Relaxed structures from a DFT study of H at the coincidence interface of Cu(111) with C-terminated 3C-SiC(-1-1-1)

They can include metastable forms and reference structures, such as a clean host or a free molecule. Learned potentials proposed many of the starting structures, and made any amorphous part.

A periodic cell (Cu108H), relaxed in r2SCAN:
109
Lattice="10.727 0 0 0 10.727 0 0 0 10.727" pbc="T T T"
H 1.785 1.789 1.787
Cu 3.612 1.789 1.787
Cu 7.15 1.789 1.788
Cu 10.685 1.789 1.787
Cu 1.785 3.619 1.787
Cu 5.365 3.581 1.788
Cu 8.934 3.583 1.788
Cu 3.58 5.369 1.788
Cu 7.149 5.366 1.789
Cu 10.719 5.37 1.788
Cu 1.786 7.152 1.787
Cu 5.364 7.152 1.789
Cu 8.934 7.153 1.787
Cu 3.579 8.935 1.787
Cu 7.149 8.939 1.787
Cu 10.718 8.935 1.787
Cu 1.785 10.687 1.787
Cu 5.365 10.723 1.787
Cu 8.934 10.723 1.787
Cu 7.151 0 3.577
Cu 1.785 1.788 3.614
Cu 5.364 1.788 3.58
Cu 8.936 1.789 3.581
Cu 3.584 3.588 3.586
Cu 7.15 3.577 3.578
Cu 10.714 3.589 3.587
Cu 1.786 5.37 3.581
Cu 5.366 5.368 3.579
Cu 8.932 5.37 3.579
Cu 3.576 7.153 3.577
Cu 7.149 7.153 3.577
Cu 10.723 7.153 3.578
Cu 1.785 8.936 3.579
Cu 5.366 8.937 3.578
Cu 8.933 8.936 3.579
Cu 3.584 10.716 3.585
Cu 10.714 10.715 3.587
Cu 5.365 -0.001 5.367
Cu 3.577 1.788 5.365
Cu 7.15 1.788 5.365
Cu 10.721 1.788 5.366
Cu 1.786 3.581 5.366
Cu 5.365 3.578 5.367
Cu 8.934 3.58 5.368
Cu 3.576 5.369 5.368
Cu 7.149 5.366 5.365
Cu 10.723 5.37 5.367
Cu 1.787 7.153 5.366
Cu 5.363 7.153 5.365
Cu 8.935 7.153 5.366
Cu 3.576 8.937 5.367
Cu 7.149 8.939 5.365
Cu 10.723 8.936 5.369
Cu 1.786 10.722 5.366
Cu 8.933 10.725 5.368
Cu 7.149 3.577 7.15
Cu 3.575 0 7.152
Cu 7.148 0.001 7.151
Cu 10.724 0 7.152
Cu 1.786 1.789 7.152
Cu 5.362 1.789 7.151
Cu 8.936 1.789 7.151
Cu 3.575 3.578 7.151
Cu 10.724 3.579 7.15
Cu 1.786 5.366 7.151
Cu 5.363 5.366 7.15
Cu 8.935 5.366 7.15
Cu 3.575 7.153 7.151
Cu 7.148 7.153 7.15
Cu 10.724 7.152 7.152
Cu 1.786 8.94 7.152
Cu 5.363 8.939 7.151
Cu 8.935 8.939 7.151
Cu 3.578 1.789 8.937
Cu 7.148 1.789 8.937
Cu 10.72 1.79 8.936
Cu 1.786 3.582 8.936
Cu 5.366 3.58 8.934
Cu 8.932 3.579 8.934
Cu 3.577 5.369 8.934
Cu 7.149 5.366 8.936
Cu 10.721 5.369 8.934
Cu 1.785 7.152 8.937
Cu 5.364 7.152 8.936
Cu 8.934 7.152 8.936
Cu 3.577 8.935 8.936
Cu 7.148 8.939 8.937
Cu 10.722 8.936 8.934
Cu 1.786 10.723 8.937
Cu 5.365 10.726 8.935
Cu 8.932 10.726 8.934
Cu 7.149 0 10.725
Cu 1.785 1.79 10.687
Cu 5.364 1.79 10.722
Cu 8.934 1.79 10.721
Cu 3.585 3.589 10.716
Cu 7.149 3.578 10.725
Cu 10.713 3.589 10.715
Cu 1.786 5.369 10.721
Cu 5.366 5.369 10.724
Cu 8.931 5.369 10.724
Cu 3.576 7.152 10.725
Cu 7.149 7.152 10.726
Cu 10.722 7.152 10.724
Cu 1.785 8.935 10.721
Cu 5.367 8.936 10.725
Cu 8.931 8.936 10.723
Cu 3.585 10.716 10.716
Cu 10.713 10.716 10.715

A periodic cell (Cu108H), relaxed in r2SCAN:
109
Lattice="10.727 0 0 0 10.727 0 0 0 10.727" pbc="T T T"
H 0.895 0.898 0.895
Cu 5.366 0.001 1.79
Cu 3.593 1.797 1.796
Cu 7.15 1.792 1.79
Cu 10.675 1.843 1.841
Cu 1.795 3.596 1.795
Cu 5.368 3.583 1.791
Cu 8.927 3.592 1.79
Cu 3.581 5.371 1.79
Cu 7.149 5.368 1.79
Cu 10.725 5.369 1.79
Cu 8.935 7.149 1.79
Cu 1.79 7.152 1.79
Cu 5.367 7.152 1.79
Cu 3.589 8.929 1.79
Cu 7.147 8.938 1.791
Cu 10.721 8.925 1.795
Cu 1.84 10.677 1.841
Cu 8.923 10.723 1.796
Cu 3.589 0 3.59
Cu 7.148 0.001 3.581
Cu 1.796 1.797 3.593
Cu 5.369 1.792 3.581
Cu 8.927 1.793 3.59
Cu 3.579 3.581 3.579
Cu 7.148 3.583 3.581
Cu 10.725 3.591 3.589
Cu 1.79 5.371 3.581
Cu 5.365 5.367 3.578
Cu 8.935 5.37 3.581
Cu 10.725 7.15 3.581
Cu 3.58 7.151 3.58
Cu 7.151 7.153 3.579
Cu 1.79 8.929 3.589
Cu 5.368 8.937 3.581
Cu 8.937 8.939 3.579
Cu 10.72 10.723 3.594
Cu 1.79 0.001 5.366
Cu 5.366 0.001 5.367
Cu 8.935 0.001 5.369
Cu -0.001 1.792 5.365
Cu 3.581 1.793 5.369
Cu 7.149 1.793 5.367
Cu 1.791 3.583 5.369
Cu 5.365 3.581 5.365
Cu 8.935 3.583 5.368
Cu 3.578 5.367 5.365
Cu 7.151 5.368 5.365
Cu 10.726 5.369 5.366
Cu 1.79 7.152 5.366
Cu 5.365 7.152 5.365
Cu 8.937 7.153 5.365
Cu 3.581 8.937 5.368
Cu 7.151 8.939 5.365
Cu 10.725 8.937 5.369
Cu 3.581 0 7.147
Cu 7.149 0.001 7.149
Cu 10.725 0.002 7.149
Cu 5.366 1.793 7.149
Cu 8.935 1.793 7.147
Cu 3.581 3.583 7.147
Cu 10.726 3.583 7.147
Cu 1.79 5.368 7.149
Cu 7.15 7.153 7.15
Cu 10.726 7.151 7.15
Cu 1.79 8.938 7.146
Cu 8.935 8.937 7.148
Cu 1.79 1.792 7.15
Cu 7.151 3.581 7.151
Cu 5.365 5.368 7.15
Cu 8.937 5.367 7.151
Cu 3.579 7.153 7.151
Cu 5.365 8.939 7.151
Cu 5.368 0.001 8.934
Cu 8.927 0 8.926
Cu 3.589 1.793 8.926
Cu 7.146 1.793 8.934
Cu 10.72 1.798 8.922
Cu 1.79 3.591 8.926
Cu 5.367 3.583 8.935
Cu 8.937 3.581 8.937
Cu 3.581 5.37 8.935
Cu 7.151 5.367 8.937
Cu 10.725 5.37 8.935
Cu 1.79 7.149 8.934
Cu 5.365 7.153 8.937
Cu 8.935 7.15 8.935
Cu 3.579 8.939 8.937
Cu 7.148 8.937 8.935
Cu 10.725 8.929 8.926
Cu 1.795 10.723 8.922
Cu 7.15 0.001 10.725
Cu 1.841 1.842 10.675
Cu 5.365 1.793 10.725
Cu 8.923 1.798 10.72
Cu 3.589 3.592 10.725
Cu 7.147 3.583 10.725
Cu 10.722 3.595 10.721
Cu 1.79 5.368 10.725
Cu 5.366 5.369 10.726
Cu 8.935 5.371 10.726
Cu 3.58 7.149 10.726
Cu 7.15 7.151 10.725
Cu 10.725 7.152 10.725
Cu 1.794 8.925 10.721
Cu 5.369 8.937 10.725
Cu 8.926 8.929 10.725
Cu 3.593 10.723 10.72
Cu 10.674 10.678 10.674

A periodic cell (Cu107H), relaxed in r2SCAN:
108
Lattice="10.727 0 0 0 10.727 0 0 0 10.727" pbc="T T T"
Cu -0.001 0.001 0.004
Cu 3.592 0.003 0.005
H 5.47 0.004 0.004
Cu 1.809 1.786 0.005
Cu 5.406 1.802 0.005
Cu 8.933 1.771 0.005
Cu 0.018 3.574 0.005
Cu 3.594 3.575 0.005
Cu 7.174 3.571 0.005
Cu 1.806 5.366 0.004
Cu 5.384 5.365 0.005
Cu 8.956 5.366 0.005
Cu 0.017 7.158 0.004
Cu 3.594 7.156 0.005
Cu 7.173 7.159 0.004
Cu 1.81 8.946 0.005
Cu 5.408 8.931 0.005
Cu 8.932 8.959 0.003
Cu 1.809 0.002 1.788
Cu 5.409 0.002 1.802
Cu 8.932 0.002 1.773
Cu 0.008 1.782 1.785
Cu 3.59 1.798 1.8
Cu 7.181 1.788 1.791
Cu 1.801 3.578 1.791
Cu 5.387 3.572 1.792
Cu 8.956 3.573 1.788
Cu 0.014 5.366 1.79
Cu 3.595 5.366 1.791
Cu 7.171 5.366 1.789
Cu 1.801 7.153 1.792
Cu 5.386 7.159 1.79
Cu 8.956 7.158 1.789
Cu 0.01 8.948 1.785
Cu 3.59 8.933 1.8
Cu 7.181 8.944 1.79
Cu 0.018 0.002 3.576
Cu 3.594 0.003 3.576
Cu 7.174 0.001 3.575
Cu 1.801 1.789 3.58
Cu 5.387 1.787 3.575
Cu 8.956 1.786 3.575
Cu 0.015 3.575 3.577
Cu 3.593 3.579 3.581
Cu 7.172 3.581 3.583
Cu 1.803 5.366 3.579
Cu 5.384 5.366 3.578
Cu 8.958 5.366 3.578
Cu 0.014 7.156 3.577
Cu 3.594 7.152 3.582
Cu 7.172 7.151 3.583
Cu 1.8 8.942 3.58
Cu 5.387 8.943 3.574
Cu 8.956 8.945 3.576
Cu 1.806 0.002 5.368
Cu 5.385 0.002 5.369
Cu 8.956 0.002 5.367
Cu 0.013 1.787 5.368
Cu 3.595 1.788 5.368
Cu 7.172 1.788 5.368
Cu 1.803 3.577 5.368
Cu 5.384 3.575 5.368
Cu 8.957 3.575 5.368
Cu 0.017 5.366 5.368
Cu 3.593 5.365 5.368
Cu 7.17 5.366 5.368
Cu 1.804 7.155 5.368
Cu 5.383 7.157 5.368
Cu 8.957 7.155 5.369
Cu 0.014 8.944 5.368
Cu 3.595 8.944 5.368
Cu 7.172 8.943 5.369
Cu 0.017 0.002 7.161
Cu 3.594 0.002 7.159
Cu 7.173 0.003 7.161
Cu 1.801 1.789 7.156
Cu 5.387 1.788 7.162
Cu 8.956 1.786 7.161
Cu 0.015 3.575 7.159
Cu 3.593 3.579 7.155
Cu 7.171 3.58 7.152
Cu 1.804 5.365 7.157
Cu 5.382 5.365 7.158
Cu 8.957 5.365 7.158
Cu 7.171 7.149 7.154
Cu 0.015 7.156 7.159
Cu 3.594 7.152 7.154
Cu 1.801 8.942 7.156
Cu 5.387 8.944 7.162
Cu 8.955 8.945 7.16
Cu 1.81 0.002 8.948
Cu 5.408 0.002 8.934
Cu 3.59 1.798 8.936
Cu 7.181 1.787 8.946
Cu 1.8 3.578 8.945
Cu 5.386 3.573 8.945
Cu 8.955 3.573 8.948
Cu 0.014 5.365 8.946
Cu 3.595 5.366 8.945
Cu 7.171 5.365 8.947
Cu 1.8 7.154 8.944
Cu 5.386 7.158 8.945
Cu 8.956 7.158 8.947
Cu 3.591 8.933 8.936
Cu 7.18 8.944 8.945
Cu 8.931 0.002 8.962
Cu 0.008 1.783 8.951
Cu 0.009 8.948 8.951

A periodic cell (C36Cu90HSi36), relaxed in r2SCAN with the first 31 atoms held:
163
Lattice="8.8487 2.1895 0 -6.3205 6.5684 0 0 0 24.6943" pbc="T T T"
C 0.001 0.001 20.831
C 5.888 1.471 20.833
C -2.095 2.19 20.832
C 0.859 2.926 20.833
C 3.794 3.65 20.831
C -1.263 5.11 20.837
C 1.683 5.849 20.832
C 4.634 6.554 20.833
C -3.376 7.291 20.832
Si -0.4 1.711 21.481
Si 2.542 2.426 21.503
Si 5.48 3.178 21.503
Si -2.523 3.886 21.495
Si 0.427 4.63 21.495
Si 3.36 5.346 21.503
Si -4.638 6.063 21.481
Si -1.692 6.813 21.495
Si 1.25 7.556 21.481
Cu 0.001 0.001 23.526
Cu -1.202 2.199 23.702
Cu 1.297 2.203 23.661
Cu 3.759 2.185 23.695
Cu 6.296 2.212 23.661
Cu 2.542 4.413 23.695
Cu 5.08 4.353 23.695
Cu -3.814 6.512 23.702
Cu 3.789 6.536 23.661
Cu 1.228 6.618 23.702
Cu -2.509 4.327 23.794
Cu 0.038 4.422 23.794
Cu -1.317 6.581 23.794
Cu 0.029 1.443 1.052
Cu 2.55 1.439 1.094
Cu 5.07 1.472 1.114
Cu -1.239 3.638 1.121
Cu 1.293 3.628 1.111
Cu 3.804 3.641 1.111
Cu 6.338 3.655 1.093
Cu -5.06 5.818 1.056
Cu -2.525 5.819 1.123
Cu 0.008 5.844 1.124
Cu 2.523 5.827 1.093
Cu 5.048 5.821 1.113
Cu 1.273 8.038 1.056
Cu 1.289 0.704 3.138
Cu 7.614 2.905 3.137
Cu 2.546 7.282 3.141
Cu -2.507 2.905 3.165
Cu 0.034 2.89 3.157
Cu 2.562 2.893 3.167
Cu 5.087 2.913 3.168
Cu -3.78 5.088 3.162
Cu -1.238 5.09 3.174
Cu 1.288 5.084 3.17
Cu 3.803 5.09 3.168
Cu -2.498 7.281 3.169
Cu 0.03 7.291 3.163
Cu -1.23 2.161 5.216
Cu 1.306 2.155 5.219
Cu 3.838 2.16 5.228
Cu 6.363 2.167 5.223
Cu 0.035 4.342 5.228
Cu 2.562 4.343 5.237
Cu -2.497 4.355 5.223
Cu 5.087 4.359 5.224
Cu -6.285 6.54 5.213
Cu -3.756 6.541 5.22
Cu -1.22 6.539 5.227
Cu 1.302 6.538 5.226
Cu 3.818 6.541 5.223
Cu 0.043 1.424 7.271
Cu 2.584 1.421 7.287
Cu 5.116 1.421 7.285
Cu -1.226 3.612 7.287
Cu 1.31 3.605 7.293
Cu 3.845 3.609 7.294
Cu 6.361 3.617 7.283
Cu -5.011 5.804 7.274
Cu -2.471 5.808 7.287
Cu 0.061 5.788 7.299
Cu 2.574 5.793 7.297
Cu 5.097 5.809 7.284
Cu 1.319 7.984 7.285
Cu 1.313 0.686 9.337
Cu 0.034 2.861 9.338
Cu 2.59 2.857 9.348
Cu 7.633 2.856 9.335
Cu -3.723 5.1 9.332
Cu 0.085 7.23 9.344
Cu -2.497 2.89 9.351
Cu 5.121 2.874 9.366
Cu -1.185 5.065 9.359
Cu 1.336 5.052 9.411
Cu 3.849 5.073 9.355
Cu 2.589 7.234 9.373
Cu -2.434 7.265 9.363
Cu 2.574 8.707 11.349
Cu 6.38 2.014 11.379
Cu -1.321 2.087 11.376
Cu 1.253 2.192 11.388
Cu 0.014 4.247 11.433
Cu 2.677 4.281 11.392
Cu -2.439 4.394 11.419
Cu -1.106 6.458 11.438
Cu -3.714 6.627 11.381
Cu 3.977 6.574 11.364
Cu 3.865 2.116 11.49
Cu 5.125 4.319 11.478
H 1.615 5.958 12.258
C 3.786 3.662 13.228
C -1.26 5.119 13.221
C 2.951 0.755 13.277
C 8.841 2.196 13.319
C 0.822 2.941 13.266
C -4.209 4.4 13.28
C 6.719 4.388 13.269
C -0.423 8.017 13.268
C 1.684 5.849 13.36
Si -0.436 1.709 13.87
Si 2.513 2.453 13.866
Si 5.472 3.156 13.865
Si -2.53 3.9 13.881
Si 0.402 4.624 13.912
Si 3.396 5.362 13.888
Si -4.641 6.102 13.875
Si -1.693 6.82 13.883
Si 1.256 7.571 13.903
C -0.43 1.717 15.785
C 2.523 2.448 15.776
C 5.47 3.168 15.776
C -2.527 3.905 15.784
C 0.413 4.631 15.798
C 3.373 5.359 15.785
C -4.633 6.094 15.788
C -1.688 6.815 15.786
C 1.258 7.55 15.801
Si 1.258 1.227 16.405
Si 4.207 1.953 16.405
Si 7.158 2.687 16.411
Si -0.847 3.412 16.421
Si 2.105 4.145 16.413
Si 5.058 4.871 16.409
Si -2.953 5.603 16.416
Si -0.006 6.336 16.422
Si 2.95 7.067 16.41
C 1.263 1.223 18.304
C 4.207 1.95 18.304
C 7.16 2.683 18.308
C -0.841 3.412 18.314
C 2.107 4.145 18.308
C 5.059 4.868 18.306
C -2.951 5.596 18.311
C -0.005 6.333 18.314
C 2.949 7.06 18.307
Si -0.001 0.006 18.927
Si 2.945 0.729 18.935
Si 5.893 1.47 18.936
Si -2.102 2.195 18.938
Si 0.847 2.925 18.936
Si 3.792 3.654 18.935
Si -1.266 5.114 18.945
Si 1.682 5.849 18.937
Si 4.633 6.568 18.936

A periodic cell (C36Cu90HSi36), relaxed in r2SCAN with the first 31 atoms held:
163
Lattice="8.8487 2.1895 0 -6.3205 6.5684 0 0 0 24.6943" pbc="T T T"
C 0.001 0.001 20.831
C 5.888 1.471 20.833
C -2.095 2.19 20.832
C 0.859 2.926 20.833
C 3.794 3.65 20.831
C -1.263 5.11 20.837
C 1.683 5.849 20.832
C 4.634 6.554 20.833
C -3.376 7.291 20.832
Si -0.4 1.711 21.481
Si 2.542 2.426 21.503
Si 5.48 3.178 21.503
Si -2.523 3.886 21.495
Si 0.427 4.63 21.495
Si 3.36 5.346 21.503
Si -4.638 6.063 21.481
Si -1.692 6.813 21.495
Si 1.25 7.556 21.481
Cu 0.001 0.001 23.526
Cu -1.202 2.199 23.702
Cu 1.297 2.203 23.661
Cu 3.759 2.185 23.695
Cu 6.296 2.212 23.661
Cu 2.542 4.413 23.695
Cu 5.08 4.353 23.695
Cu -3.814 6.512 23.702
Cu 3.789 6.536 23.661
Cu 1.228 6.618 23.702
Cu -2.509 4.327 23.794
Cu 0.038 4.422 23.794
Cu -1.317 6.581 23.794
Cu 0.014 1.465 1.056
Cu 2.534 1.46 1.093
Cu 5.054 1.495 1.111
Cu 1.278 3.648 1.113
Cu -1.254 3.658 1.124
Cu 3.788 3.662 1.112
Cu 6.322 3.677 1.093
Cu -5.075 5.84 1.053
Cu -2.54 5.84 1.122
Cu 2.508 5.848 1.093
Cu 5.034 5.843 1.113
Cu -0.007 5.863 1.123
Cu 1.259 8.059 1.052
Cu 1.261 0.746 3.139
Cu 7.586 2.945 3.136
Cu 2.518 7.324 3.135
Cu -2.536 2.943 3.169
Cu 0.003 2.929 3.163
Cu 2.531 2.931 3.171
Cu 5.056 2.954 3.168
Cu -3.809 5.13 3.159
Cu -1.267 5.129 3.174
Cu 1.258 5.123 3.167
Cu 3.774 5.129 3.169
Cu -2.526 7.322 3.165
Cu 0.002 7.333 3.155
Cu -0.005 0.033 5.208
Cu -1.273 2.217 5.222
Cu 1.262 2.212 5.228
Cu 3.796 2.22 5.231
Cu 6.319 2.226 5.214
Cu -2.54 4.412 5.222
Cu -0.006 4.399 5.231
Cu 2.517 4.401 5.236
Cu 5.042 4.417 5.23
Cu -3.795 6.604 5.218
Cu -1.261 6.6 5.219
Cu 1.26 6.597 5.213
Cu 3.777 6.601 5.218
Cu -0.012 1.501 7.283
Cu 2.529 1.508 7.294
Cu 5.063 1.499 7.285
Cu -1.279 3.684 7.29
Cu 1.252 3.673 7.305
Cu 3.781 3.687 7.3
Cu 6.301 3.691 7.285
Cu -5.062 5.884 7.264
Cu -2.526 5.888 7.281
Cu 0.003 5.867 7.282
Cu 2.52 5.871 7.286
Cu 5.042 5.889 7.29
Cu 1.262 8.066 7.266
Cu 1.252 0.792 9.333
Cu 7.572 2.965 9.333
Cu -3.795 5.202 9.341
Cu -1.278 5.163 9.335
Cu 0.02 7.325 9.333
Cu 2.535 7.348 9.334
Cu -0.018 2.942 9.397
Cu -2.563 2.986 9.354
Cu 2.507 2.963 9.397
Cu 5.05 2.97 9.363
Cu 1.262 5.115 9.359
Cu 3.783 5.162 9.357
Cu -2.517 7.38 9.357
Cu 0.002 0.069 11.341
Cu 6.316 2.135 11.383
Cu -1.421 2.196 11.366
Cu -2.537 4.499 11.434
Cu -0.1 4.46 11.37
Cu 1.331 6.547 11.378
Cu -1.251 6.635 11.43
Cu 3.888 6.688 11.385
Cu -3.788 6.773 11.371
Cu 3.756 2.29 11.48
Cu 5.019 4.417 11.469
Cu 2.537 4.467 11.46
H 0.89 2.789 12.255
C 3.792 3.642 13.227
C -1.256 5.103 13.222
C 2.967 0.743 13.274
C -4.193 4.381 13.278
C 6.741 4.373 13.281
C 1.701 5.814 13.267
C -6.309 6.565 13.315
C -0.411 8.005 13.27
C 0.843 2.908 13.359
Si -0.435 1.673 13.905
Si 2.548 2.423 13.9
Si 5.484 3.144 13.863
Si -2.517 3.884 13.885
Si 0.422 4.638 13.9
Si 3.389 5.351 13.869
Si -4.623 6.088 13.87
Si -1.682 6.805 13.886
Si 1.28 7.531 13.868
C -0.421 1.699 15.801
C 2.538 2.432 15.793
C 5.479 3.155 15.775
C -2.518 3.892 15.787
C 0.423 4.62 15.791
C 3.381 5.346 15.777
C -4.622 6.081 15.786
C -1.677 6.803 15.788
C 1.27 7.53 15.783
Si 1.27 1.211 16.413
Si 4.221 1.94 16.414
Si 7.166 2.666 16.409
Si -0.838 3.402 16.421
Si 2.114 4.136 16.412
Si 5.065 4.859 16.406
Si -2.944 5.591 16.417
Si 0.006 6.323 16.419
Si 2.959 7.052 16.404
C 1.269 1.215 18.309
C 4.215 1.942 18.309
C 7.165 2.672 18.306
C -0.835 3.405 18.313
C 2.112 4.138 18.308
C 5.064 4.86 18.305
C -2.946 5.589 18.312
C 0.001 6.326 18.312
C 2.955 7.052 18.304
Si 5.899 1.461 18.938
Si -2.098 2.187 18.936
Si 0.852 2.919 18.937
Si 3.797 3.647 18.936
Si -1.26 5.107 18.944
Si 1.687 5.842 18.936
Si -6.317 6.565 18.927
Si 4.637 6.561 18.935
Si -3.369 7.291 18.937

A periodic cell (C36Cu90HSi36), relaxed in r2SCAN with the first 31 atoms held:
163
Lattice="8.8487 2.1895 0 -6.3205 6.5684 0 0 0 24.6943" pbc="T T T"
C 0.001 0.001 20.831
C 5.888 1.471 20.833
C -2.095 2.19 20.832
C 0.859 2.926 20.833
C 3.794 3.65 20.831
C -1.263 5.11 20.837
C 1.683 5.849 20.832
C 4.634 6.554 20.833
C -3.376 7.291 20.832
Si -0.4 1.711 21.481
Si 2.542 2.426 21.503
Si 5.48 3.178 21.503
Si -2.523 3.886 21.495
Si 0.427 4.63 21.495
Si 3.36 5.346 21.503
Si -4.638 6.063 21.481
Si -1.692 6.813 21.495
Si 1.25 7.556 21.481
Cu 0.001 0.001 23.526
Cu -1.202 2.199 23.702
Cu 1.297 2.203 23.661
Cu 3.759 2.185 23.695
Cu 6.296 2.212 23.661
Cu 2.542 4.413 23.695
Cu 5.08 4.353 23.695
Cu -3.814 6.512 23.702
Cu 3.789 6.536 23.661
Cu 1.228 6.618 23.702
Cu -2.509 4.327 23.794
Cu 0.038 4.422 23.794
Cu -1.317 6.581 23.794
Cu 0.02 1.456 1.056
Cu 2.541 1.452 1.095
Cu 5.061 1.486 1.113
Cu 1.284 3.641 1.112
Cu -1.248 3.65 1.123
Cu 3.795 3.654 1.112
Cu 6.329 3.669 1.095
Cu -5.069 5.832 1.055
Cu -2.534 5.833 1.123
Cu 2.515 5.84 1.095
Cu 5.039 5.835 1.113
Cu -0.001 5.856 1.123
Cu 1.265 8.051 1.055
Cu 1.272 0.728 3.142
Cu 7.598 2.929 3.142
Cu 2.53 7.308 3.142
Cu -2.524 2.929 3.168
Cu 0.016 2.914 3.159
Cu 2.543 2.916 3.17
Cu 5.069 2.937 3.17
Cu -3.797 5.113 3.161
Cu -1.255 5.114 3.172
Cu 1.271 5.109 3.168
Cu 3.788 5.114 3.171
Cu -2.515 7.306 3.168
Cu 0.013 7.317 3.16
Cu 0.012 0.007 5.218
Cu -1.254 2.195 5.222
Cu 1.278 2.189 5.225
Cu 3.811 2.196 5.232
Cu 6.337 2.201 5.223
Cu -2.522 4.391 5.222
Cu 0.01 4.378 5.224
Cu 2.537 4.38 5.234
Cu 5.063 4.391 5.231
Cu -3.781 6.577 5.221
Cu -1.245 6.576 5.221
Cu 1.277 6.574 5.222
Cu 3.796 6.578 5.225
Cu 0.01 1.463 7.288
Cu 2.547 1.469 7.289
Cu 5.084 1.465 7.289
Cu 1.274 3.649 7.288
Cu -1.258 3.657 7.286
Cu 3.808 3.656 7.298
Cu 6.333 3.658 7.29
Cu 0.022 5.838 7.285
Cu 2.545 5.843 7.289
Cu -5.042 5.855 7.287
Cu -2.507 5.855 7.284
Cu 5.068 5.855 7.288
Cu 1.288 8.034 7.288
Cu -0.014 2.908 9.345
Cu -1.241 5.121 9.347
Cu -3.772 5.159 9.345
Cu 0.057 7.289 9.345
Cu 1.266 0.746 9.373
Cu -2.538 2.942 9.353
Cu 2.544 2.921 9.359
Cu 5.084 2.929 9.359
Cu 7.608 2.91 9.374
Cu 1.291 5.085 9.352
Cu 3.811 5.123 9.359
Cu -2.482 7.328 9.353
Cu 2.565 7.319 9.374
Cu 6.322 2.09 11.378
Cu -1.362 2.176 11.373
Cu 1.195 2.269 11.378
Cu -0.041 4.351 11.426
Cu -2.504 4.468 11.426
Cu -1.177 6.546 11.429
Cu 1.365 6.484 11.371
Cu 3.922 6.617 11.376
Cu -3.734 6.695 11.372
Cu 3.78 2.226 11.469
Cu 2.587 4.404 11.467
Cu 5.076 4.352 11.47
H 0.005 0.003 12.265
C 3.795 3.652 13.234
C -1.261 5.112 13.223
C 2.954 0.748 13.275
C 0.828 2.923 13.273
C -4.201 4.396 13.276
C 6.731 4.375 13.271
C 1.701 5.833 13.274
C -0.411 8.015 13.271
C 0.003 0.003 13.367
Si -0.433 1.72 13.898
Si 2.52 2.444 13.87
Si 5.479 3.151 13.869
Si -2.522 3.893 13.88
Si 0.425 4.629 13.88
Si 3.386 5.361 13.87
Si -4.613 6.09 13.899
Si -1.687 6.813 13.88
Si 1.262 7.524 13.898
C -0.425 1.709 15.796
C 2.529 2.441 15.779
C 5.476 3.161 15.778
C -2.522 3.897 15.783
C 0.42 4.626 15.784
C 3.379 5.353 15.779
C -4.627 6.087 15.796
C -1.682 6.81 15.784
C 1.266 7.538 15.796
Si 1.266 1.223 16.412
Si 4.212 1.947 16.407
Si 7.162 2.676 16.411
Si -0.84 3.41 16.419
Si 2.11 4.142 16.408
Si 5.062 4.865 16.407
Si -2.946 5.596 16.419
Si 0 6.327 16.419
Si 2.956 7.055 16.412
C 1.266 1.22 18.307
C 4.211 1.946 18.305
C 7.164 2.677 18.307
C -0.837 3.41 18.312
C 2.11 4.142 18.306
C 5.062 4.864 18.305
C -2.947 5.592 18.312
C -0.002 6.329 18.312
C 2.953 7.056 18.307
Si 0.002 0.002 18.928
Si 5.896 1.465 18.937
Si -2.099 2.192 18.937
Si 0.85 2.923 18.937
Si 3.794 3.651 18.935
Si -1.262 5.11 18.945
Si 1.684 5.845 18.937
Si 4.636 6.564 18.937
Si -3.371 7.295 18.937
